Relaxed crystal structures

Pd8In2S (P4/mmm), relaxed in r2SCAN:
{"group": "P4/mmm", "cell": {"a": 3.987, "c": 10.949}, "sites": [["Pd", "2e", 0, 0.5, 0.5], ["Pd", "2g", 0, 0, 0.3158], ["Pd", "4i", 0, 0.5, 0.1322], ["In", "2h", 0.5, 0.5, 0.3194], ["S", "1a", 0, 0, 0]]}

Rb2Pd3S4 (Fddd), relaxed in r2SCAN:
{"group": "Fddd", "origin": 2, "cell": {"a": 6.156, "b": 10.805, "c": 27.037}, "sites": [["Rb", "16g", 0.125, 0.125, 0.5459], ["Pd", "8a", 0.125, 0.125, 0.125], ["Pd", "16g", 0.125, 0.125, 0.3745], ["S", "32h", 0.1215, 0.2909, 0.0682]]}

NaPd3S4 (Pm-3n), relaxed in r2SCAN:
{"group": "Pm-3n", "cell": {"a": 6.622}, "sites": [["Na", "2a", 0, 0, 0], ["Pd", "6c", 0.25, 0, 0.5], ["S", "8e", 0.25, 0.25, 0.25]]}
